Relaxed crystal structures

La2Si3 (Imm2), relaxed in r2SCAN:
{"group": "Imm2", "cell": {"a": 4.016, "b": 4.349, "c": 14.451}, "sites": [["La", "2a", 0, 0, 0], ["La", "2b", 0, 0.5, 0.2492], ["Si", "2a", 0, 0, 0.4214], ["Si", "2a", 0, 0, 0.5827], ["Si", "2b", 0, 0.5, 0.8304]]}

La2Si3 (Cmcm), relaxed in r2SCAN:
{"group": "Cmcm", "cell": {"a": 4.542, "b": 25.267, "c": 4.054}, "sites": [["La", "4c", 0, 0.4318, 0.25], ["La", "4c", 0, 0.7015, 0.25], ["Si", "4c", 0, 0.0236, 0.25], ["Si", "4c", 0, 0.1171, 0.25], ["Si", "4c", 0, 0.8291, 0.25]]}

Sc2Si3 (Cmcm), relaxed in r2SCAN:
{"group": "Cmcm", "cell": {"a": 3.825, "b": 23.89, "c": 3.786}, "sites": [["Sc", "4c", 0, 0.4297, 0.25], ["Sc", "4c", 0, 0.7039, 0.25], ["Si", "4c", 0, 0.026, 0.25], ["Si", "4c", 0, 0.1212, 0.25], ["Si", "4c", 0, 0.8187, 0.25]]}

Y2Si3 (Cmcm), relaxed in r2SCAN:
{"group": "Cmcm", "cell": {"a": 4.154, "b": 24.51, "c": 3.934}, "sites": [["Y", "4c", 0, 0.4308, 0.25], ["Y", "4c", 0, 0.7025, 0.25], ["Si", "4c", 0, 0.0245, 0.25], ["Si", "4c", 0, 0.1187, 0.25], ["Si", "4c", 0, 0.823, 0.25]]}

La2C3 (I-43d), relaxed in r2SCAN:
{"group": "I-43d", "cell": {"a": 8.835}, "sites": [["La", "16c", 0.0521, 0.0521, 0.0521], ["C", "24d", 0.3004, 0, 0.25]]}

Ce2Si3 (Imm2), relaxed in r2SCAN:
{"group": "Imm2", "cell": {"a": 3.968, "b": 4.198, "c": 14.235}, "sites": [["Ce", "2a", 0, 0, 0], ["Ce", "2b", 0, 0.5, 0.2516], ["Si", "2a", 0, 0, 0.421], ["Si", "2a", 0, 0, 0.5848], ["Si", "2b", 0, 0.5, 0.8293]]}
